Relaxed surfaces of GaTi2Rh3 (C2/m)

Miller indices refer to the conventional cell with roughly a = 8.9 Å, b = 5.8 Å, c = 7.3 Å, beta = 115.4°. A slab's termination, or an adsorbate's site, needn't be the most stable one. Unless it was free, the lattice is the bulk crystal's, which may come from another functional.

A (001) slab (4 Ga, 12 Rh and 8 Ti atoms), relaxed in RPBE:
24
Lattice="5.3987 0 0 -2.1814 4.9384 0 0 0 25.9257" pbc="T T F"
Ga -0.779 4.025 7.283
Ti 3.023 1.548 7.359
Rh 0.308 1.554 7.551
Rh 1.92 4.028 7.551
Ti 1.087 2.809 9.55
Ti 5.037 0.235 9.57
Rh 2.274 0.35 9.649
Rh 3.815 2.717 9.649
Rh 0.501 1.442 11.831
Ga -0.586 3.899 11.824
Rh 2.101 3.897 11.831
Ti 3.206 1.429 11.882
Ti -2.159 4.924 14.043
Rh -1.054 2.456 14.094
Ga 1.632 2.454 14.102
Rh 0.545 4.91 14.094
Rh 0.954 1.064 16.277
Rh 2.63 3.636 16.277
Ti 3.589 1.179 16.356
Ti -0.04 3.543 16.376
Rh -0.874 2.324 18.374
Rh 0.738 4.799 18.374
Ga 1.826 2.328 18.642
Ti -1.976 4.805 18.566

A (001) slab with CO added as an adsorbate (1 C, 4 Ga, 1 O, 12 Rh and 8 Ti atoms), relaxed in RPBE with the first 16 atoms held:
26
Lattice="5.3987 0 0 -2.1814 4.9384 0 0 0 25.9257" pbc="T T F"
Ga -0.779 4.025 6.033
Ti 3.023 1.548 6.109
Rh 0.308 1.554 6.301
Rh 1.92 4.028 6.301
Ti 5.037 0.235 8.32
Ti 1.087 2.809 8.3
Rh 2.274 0.35 8.399
Rh 3.815 2.717 8.399
Rh 0.501 1.442 10.581
Ti 3.206 1.429 10.632
Ga -0.586 3.899 10.574
Rh 2.101 3.897 10.581
Rh -1.054 2.456 12.844
Ti -2.159 4.924 12.793
Rh 0.545 4.91 12.844
Ga 1.632 2.454 12.852
Rh 0.927 1.081 14.999
Rh 2.604 3.653 14.999
Ti 3.578 1.186 15.113
Ti -0.071 3.563 15.119
Rh -0.865 2.333 17.128
Rh 0.736 4.788 17.127
Ga 1.832 2.324 17.309
Ti -1.982 4.808 17.415
C -1.191 4.286 19.306
O -0.824 4.043 20.38

A (001) slab with CO added as an adsorbate (1 C, 4 Ga, 1 O, 12 Rh and 8 Ti atoms), relaxed in RPBE with the first 16 atoms held:
26
Lattice="5.3987 0 0 -2.1814 4.9384 0 0 0 25.9257" pbc="T T F"
Ga -0.779 4.025 6.033
Ti 3.023 1.548 6.109
Rh 0.308 1.554 6.301
Rh 1.92 4.028 6.301
Ti 5.037 0.235 8.32
Ti 1.087 2.809 8.3
Rh 2.274 0.35 8.399
Rh 3.815 2.717 8.399
Rh 0.501 1.442 10.581
Ti 3.206 1.429 10.632
Ga -0.586 3.899 10.574
Rh 2.101 3.897 10.581
Rh -1.054 2.456 12.844
Ti -2.159 4.924 12.793
Rh 0.545 4.91 12.844
Ga 1.632 2.454 12.852
Rh 2.721 3.608 15.045
Rh 0.928 1.088 15.078
Ti 3.632 1.142 15.079
Ti -0.004 3.54 15.079
Rh 0.824 4.699 17.093
Ga 1.957 2.234 17.281
Ti -1.849 4.696 17.317
Rh -0.693 2.173 17.446
C -0.766 2.289 19.323
O -0.809 2.357 20.483
